Relaxed structures from a DFT study of Cl substituting for Co at the coincidence interface of Si-terminated CoSi2(111) with β-Si3N4(0001)

They can include metastable forms and reference structures, such as a clean host or a free molecule. Learned potentials proposed many of the starting structures, and made any amorphous part.

A periodic cell (ClCo19N32Si64), relaxed in r2SCAN with the first 26 atoms held:
116
Lattice="7.5171 0 0 -3.7586 6.51 0 3.7586 -2.17 27.2728" pbc="T T T"
Si 3.755 2.171 0.519
Si 0.167 2.176 0.615
Si -1.964 5.275 0.615
Si 1.785 5.571 0.615
Si 9.728 -1.459 23.218
Si 5.142 -1.187 23.218
Si 7.67 2.648 23.218
N -0.004 4.341 23.22
N 2.367 0.247 23.263
N 6.115 1.931 23.263
N 2.783 4.335 23.263
N 8.937 -1.884 24.659
N 5.17 -0.29 24.659
N 8.434 2.176 24.659
Si 2.268 1.125 24.775
Si 5.404 1.406 24.775
N 3.755 2.171 24.774
Si 3.593 3.982 24.775
Si 9.295 -1.256 26.278
Si 5.535 -0.913 26.278
Si 7.711 2.172 26.278
Si 3.755 2.171 26.638
Co 7.246 -2.151 27.038
Co 9.51 0.845 27.038
Co 5.784 1.308 27.038
Co -0.004 4.341 27.212
Si 3.705 0.009 2.101
Si 5.648 3.198 2.1
Si 1.919 3.284 2.102
Si 7.516 -0.008 2.194
Co 0.049 2.175 2.866
Co 3.76 2.163 2.858
Co -1.892 5.373 2.87
Co 1.846 5.455 2.867
Si 1.898 1.057 3.645
Si 5.653 1.105 3.64
Si 3.735 4.332 3.64
Si 0.004 4.334 3.653
Si 0.003 2.159 5.169
Si 3.76 2.155 5.16
Si -1.871 5.411 5.173
Si 1.881 5.41 5.169
Co 1.879 1.082 5.931
Co 5.633 1.067 5.923
Co 3.766 4.323 5.923
Co 0.01 4.326 5.957
Si 3.748 -0.01 6.705
Si 7.519 -0.016 6.689
Si 1.893 3.25 6.711
Si 5.643 3.233 6.688
Si 5.613 1.028 8.196
Si 1.862 1.103 8.21
Si 0.023 4.32 8.242
Si 3.818 4.322 8.2
Co 3.683 -0.017 9.023
Co 7.518 -0.019 8.986
Co 5.693 3.173 8.992
Co 1.952 3.301 9.044
Si 3.792 2.138 9.725
Si 0.087 2.128 9.761
Si -1.936 5.341 9.77
Si 1.858 5.505 9.761
Si 5.752 3.056 11.223
Si 1.857 3.456 11.224
Si 3.55 -0.054 11.253
Si 7.517 -0.033 11.271
Co 5.481 -0.849 12.149
Co 0.32 2.122 12.133
Co 5.431 5.103 12.143
Si -0.037 4.308 12.547
Si 1.869 0.76 12.883
Si 5.906 1.186 12.886
Si 3.509 4.543 12.991
Cl 3.657 2.293 13.213
Si 5.174 -1.09 14.444
Si 0.176 2.51 14.412
N -0.017 4.315 14.418
Si 5.846 5.05 14.428
N 2.276 0.24 14.533
N 6.135 1.808 14.534
N 2.841 4.509 14.613
N 0.988 2.186 15.924
N 5.164 4.524 15.947
N 5.042 -0.22 15.952
Si 2.364 1.165 15.973
Si 5.287 1.472 15.982
N 3.735 2.184 16.011
Si 3.577 3.885 16.013
Si 5.108 -1.142 17.41
N 2.332 0.213 17.417
N 6.145 1.916 17.415
Si 0.189 2.634 17.393
N -0.007 4.331 17.392
N 2.763 4.39 17.441
Si 5.943 5.011 17.406
N 5.13 -0.21 18.868
Si 2.378 1.141 18.878
Si 5.324 1.499 18.882
N 0.988 2.154 18.855
N 3.747 2.174 18.884
Si 3.545 3.877 18.893
N 5.122 4.564 18.865
Si 9.696 -1.494 20.321
Si 5.122 -1.142 20.323
N 2.354 0.217 20.338
N 6.142 1.938 20.338
Si 7.713 2.638 20.316
N -0.006 4.34 20.311
N 2.758 4.361 20.347
N 5.153 -0.223 21.781
Si 2.375 1.157 21.799
Si 5.32 1.485 21.801
N 0.977 2.154 21.776
N 3.753 2.171 21.807
Si 3.566 3.872 21.803
N 5.128 4.582 21.78

A periodic cell (ClCo19N32Si64), relaxed in r2SCAN with the first 26 atoms held:
116
Lattice="7.5171 0 0 -3.7586 6.51 0 3.7586 -2.17 27.2728" pbc="T T T"
Si 3.755 2.171 0.519
Si 0.167 2.176 0.615
Si -1.964 5.275 0.615
Si 1.785 5.571 0.615
Si 9.728 -1.459 23.218
Si 5.142 -1.187 23.218
Si 7.67 2.648 23.218
N -0.004 4.341 23.22
N 2.367 0.247 23.263
N 6.115 1.931 23.263
N 2.783 4.335 23.263
N 8.937 -1.884 24.659
N 5.17 -0.29 24.659
N 8.434 2.176 24.659
Si 2.268 1.125 24.775
Si 5.404 1.406 24.775
N 3.755 2.171 24.774
Si 3.593 3.982 24.775
Si 9.295 -1.256 26.278
Si 5.535 -0.913 26.278
Si 7.711 2.172 26.278
Si 3.755 2.171 26.638
Co 7.246 -2.151 27.038
Co 9.51 0.845 27.038
Co 5.784 1.308 27.038
Co -0.004 4.341 27.212
Si 3.687 -0.046 2.093
Si 5.635 3.141 2.087
Si 1.912 3.23 2.095
Si 7.499 -0.07 2.184
Co 0.038 2.106 2.848
Co 3.744 2.101 2.85
Co -1.917 5.31 2.852
Co 1.83 5.395 2.853
Si 1.88 0.985 3.623
Si 5.632 1.038 3.616
Si -0.019 4.265 3.595
Si 3.714 4.264 3.618
Si -0.02 2.028 5.142
Si 3.729 2.033 5.145
Si -1.912 5.283 5.14
Si 1.85 5.298 5.145
Co 1.851 0.931 5.903
Co 5.607 0.946 5.897
Co -0.028 4.199 5.87
Co 3.724 4.202 5.896
Si 1.846 3.099 6.635
Si 5.608 3.111 6.629
Si 3.723 -0.149 6.653
Si 7.485 -0.144 6.676
Si -0.053 4.13 8.128
Si 1.835 0.889 8.168
Si 5.595 0.913 8.152
Si 3.76 4.14 8.156
Co 1.844 3.06 8.945
Co 5.636 3.053 8.945
Co 3.703 -0.226 8.991
Co 7.458 -0.19 9.025
Si 1.834 5.215 9.383
Si 3.772 1.984 9.648
Si -0.046 1.986 9.706
Si -1.956 5.18 9.709
Si 1.909 2.746 11.114
Si 3.407 -0.045 11.171
Si 5.602 2.972 11.197
Si 7.736 -0.014 11.253
Cl 1.837 5.221 11.879
Co 3.741 1.977 11.992
Co 5.502 5.151 12.137
Co 0.112 2.015 12.19
Si -0.174 4.121 12.524
Si 1.987 0.901 12.968
Si 3.82 3.94 13.012
Si 5.559 1.282 13.221
N 0.129 4.5 14.292
Si -1.6 5.159 14.432
Si 5.325 -0.842 14.487
Si 0.184 2.599 14.457
N 2.883 4.507 14.453
N 2.313 0.332 14.596
N 6.079 2.15 14.688
Si 3.59 3.984 15.947
N 5.181 4.64 15.939
N 5.186 -0.104 16.041
Si 2.371 1.262 16.008
N 0.985 2.266 15.963
N 3.733 2.281 15.979
Si 5.298 1.618 16.084
Si 5.151 -1.071 17.448
N 2.362 0.295 17.436
Si 0.202 2.726 17.433
N 0.016 4.426 17.386
N 2.789 4.443 17.414
Si 5.957 5.096 17.408
N 6.15 2.04 17.506
N 5.162 -0.158 18.907
Si 2.39 1.199 18.903
Si 5.337 1.553 18.936
N 1.005 2.217 18.879
N 3.763 2.224 18.896
Si 3.565 3.926 18.875
N 5.133 4.63 18.859
Si 9.702 -1.456 20.323
Si 5.135 -1.115 20.338
N 2.364 0.253 20.344
Si 7.722 2.677 20.34
N 0 4.376 20.315
N 2.769 4.388 20.339
N 6.153 1.978 20.38
N 5.156 -0.209 21.794
Si 2.381 1.173 21.812
Si 5.319 1.497 21.817
N 0.989 2.174 21.786
N 3.757 2.187 21.813
Si 3.57 3.887 21.798
N 5.13 4.602 21.774

A slab (ClCo19N32Si64), relaxed in r2SCAN with the first 26 atoms held:
116
Lattice="7.5171 0 0 -3.7586 6.51 0 0 0 38.84" pbc="T T F"
Si 0.153 2.648 15.513
N -0.004 4.341 15.516
Si -1.548 5.051 15.513
Si 1.383 5.323 15.513
N 2.367 0.247 15.559
N 6.115 1.93 15.559
N 2.783 4.335 15.559
N 0.917 2.176 16.954
N -2.339 4.626 16.954
N 1.41 6.22 16.954
Si 2.268 1.125 17.071
Si 5.404 1.406 17.071
N 3.755 2.171 17.07
Si 3.593 3.981 17.071
Si 0.194 2.171 18.574
Si -1.982 5.254 18.574
Si 1.775 5.597 18.574
Si 3.755 2.171 18.934
Co 1.993 0.845 19.334
Co 5.784 1.308 19.334
Co 3.487 4.359 19.334
Co -0.004 4.341 19.508
Si 7.513 0.001 20.088
Si 3.926 0.006 20.184
Si 1.795 3.105 20.184
Si 5.544 3.401 20.184
N -0.004 4.341 6.496
N 2.316 0.265 6.724
N 6.125 1.878 6.724
N 2.823 4.37 6.724
Si -0.029 2.67 6.978
Si -1.438 5.198 6.978
Si 1.456 5.154 6.978
Si 2.369 1.163 8.144
Si 5.32 1.474 8.144
Si 3.575 3.875 8.144
N 3.755 2.171 8.186
N 1.012 2.252 8.244
N -2.32 4.505 8.244
N 1.297 6.265 8.244
N 2.315 0.241 9.672
N 6.146 1.888 9.672
Si 0.178 2.627 9.723
N -0.004 4.341 9.678
N 2.804 4.383 9.672
Si -1.579 5.04 9.723
Si 1.39 5.355 9.723
Si 2.382 1.146 11.143
Si 5.329 1.494 11.143
N 3.755 2.171 11.148
Si 3.554 3.872 11.143
N 0.991 2.162 11.164
N -2.388 4.569 11.164
N 1.386 6.292 11.164
N 2.36 0.224 12.619
N 6.138 1.936 12.618
Si 0.191 2.638 12.618
N -0.004 4.341 12.608
N 2.766 4.352 12.619
Si -1.576 5.023 12.618
Si 1.374 5.361 12.618
Si 2.376 1.156 14.087
Si 5.322 1.484 14.087
N 0.976 2.151 14.074
N 3.755 2.171 14.099
Si 3.565 3.872 14.087
N -2.389 4.587 14.074
N 1.403 6.284 14.074
Si 1.889 1.035 21.677
Si 5.674 1.133 21.674
Si 3.701 4.361 21.675
Si -0.004 4.347 21.767
Co 7.511 0.003 22.437
Co 1.86 3.206 22.445
Co 5.597 3.3 22.447
Co 3.808 0.018 22.45
Si -0.036 2.17 23.22
Si 3.756 2.174 23.243
Si 1.893 5.399 23.22
Si -1.87 5.456 23.22
Si -0.005 0.008 24.748
Si 3.764 0.014 24.762
Si 1.875 3.251 24.757
Si 5.623 3.269 24.758
Co -0.013 2.175 25.506
Co -1.884 5.444 25.507
Co 1.883 5.428 25.506
Co 3.754 2.179 25.56
Si 1.867 1.097 26.306
Si 5.637 1.088 26.305
Si -0.004 4.35 26.267
Si 3.758 4.357 26.304
Si -0.008 2.188 27.794
Si -1.881 5.444 27.794
Si 1.874 5.44 27.793
Si 3.753 2.188 27.862
Co 1.85 1.087 28.629
Co 5.653 1.081 28.628
Co -0.005 4.354 28.552
Co 3.757 4.386 28.627
Si -1.881 3.261 29.342
Si 1.873 3.265 29.341
Si -0.005 0.016 29.352
Si 3.751 0.008 29.353
Si -0.005 4.358 30.825
Si 1.855 1.093 30.912
Si 5.653 1.088 30.913
Si 3.755 4.384 30.919
Co 1.875 3.261 31.633
Co 5.635 3.256 31.633
Co 3.75 0.04 31.662
Si -0.003 2.249 32.346
Si 3.754 2.2 32.264
Si -1.741 5.337 32.315
Si 1.729 5.343 32.315
Cl -0.002 1.258 34.185

A slab (ClCo19N32Si64), relaxed in r2SCAN with the first 26 atoms held:
116
Lattice="7.5171 0 0 -3.7586 6.51 0 0 0 38.84" pbc="T T F"
Si 0.153 2.648 15.513
N -0.004 4.341 15.516
Si -1.548 5.051 15.513
Si 1.383 5.323 15.513
N 2.367 0.247 15.559
N 6.115 1.93 15.559
N 2.783 4.335 15.559
N 0.917 2.176 16.954
N -2.339 4.626 16.954
N 1.41 6.22 16.954
Si 2.268 1.125 17.071
Si 5.404 1.406 17.071
N 3.755 2.171 17.07
Si 3.593 3.981 17.071
Si 0.194 2.171 18.574
Si -1.982 5.254 18.574
Si 1.775 5.597 18.574
Si 3.755 2.171 18.934
Co 1.993 0.845 19.334
Co 5.784 1.308 19.334
Co 3.487 4.359 19.334
Co -0.004 4.341 19.508
Si 7.513 0.001 20.088
Si 3.926 0.006 20.184
Si 1.795 3.105 20.184
Si 5.544 3.401 20.184
Cl 1.05 2.028 4.914
N 0.007 4.298 6.537
Si 0.109 2.515 6.641
N 2.416 0.171 6.807
N 6.109 1.883 6.771
N 2.835 4.418 6.768
Si -1.397 5.103 7.017
Si 1.42 5.146 6.976
Si 2.357 1.136 8.157
Si 5.313 1.486 8.158
N 0.973 2.173 8.161
N 3.733 2.165 8.213
Si 3.561 3.872 8.164
N -2.334 4.473 8.282
N 1.312 6.266 8.261
Si 0.173 2.603 9.637
N 2.318 0.223 9.701
N 6.132 1.891 9.686
N 0.002 4.326 9.685
N 2.794 4.369 9.697
Si -1.573 5.023 9.734
Si 1.387 5.348 9.726
Si 2.367 1.144 11.14
Si 5.328 1.488 11.141
N 0.978 2.159 11.134
Si 3.553 3.863 11.149
N 3.75 2.162 11.168
N -2.389 4.557 11.183
N 1.386 6.286 11.176
N 2.352 0.224 12.629
N 6.137 1.933 12.624
Si 0.191 2.635 12.589
N -0.005 4.339 12.626
N 2.764 4.346 12.631
Si -1.577 5.022 12.619
Si 1.372 5.357 12.617
Si 2.371 1.161 14.078
Si 5.322 1.481 14.077
N 0.971 2.154 14.073
N 3.755 2.168 14.119
Si 3.568 3.868 14.081
N -2.39 4.585 14.087
N 1.403 6.282 14.084
Si 1.886 1.034 21.676
Si 5.672 1.131 21.674
Si 3.7 4.36 21.675
Si -0.005 4.345 21.768
Co 3.805 0.014 22.448
Co 7.51 0.002 22.439
Co 1.858 3.206 22.445
Co 5.598 3.299 22.448
Si -0.037 2.167 23.222
Si 3.754 2.172 23.24
Si 1.891 5.398 23.222
Si -1.872 5.454 23.223
Si 3.761 0.008 24.76
Si 7.51 0.005 24.751
Si 1.871 3.248 24.759
Si 5.621 3.265 24.76
Co -0.016 2.171 25.507
Co -1.886 5.44 25.508
Co 1.88 5.424 25.507
Co 3.751 2.174 25.554
Si 1.864 1.091 26.304
Si 5.635 1.082 26.303
Si -0.007 4.345 26.279
Si 3.755 4.352 26.303
Si -0.011 2.18 27.797
Si -1.884 5.435 27.797
Si 1.871 5.431 27.795
Si 3.75 2.178 27.858
Co 1.849 1.081 28.624
Co 5.649 1.076 28.624
Co -0.008 4.345 28.567
Co 3.754 4.368 28.623
Si 3.748 0.001 29.352
Si 7.509 0.002 29.358
Si 1.871 3.259 29.353
Si 5.631 3.255 29.354
Si -0.008 4.346 30.846
Si 1.851 1.081 30.905
Si 5.652 1.078 30.906
Si 3.752 4.377 30.908
Co 3.749 0.024 31.656
Co 1.888 3.253 31.657
Co 5.616 3.251 31.657
Si 3.751 2.175 32.268
Si -0.007 2.29 32.296
Si -1.79 5.372 32.292
Si 1.774 5.374 32.293
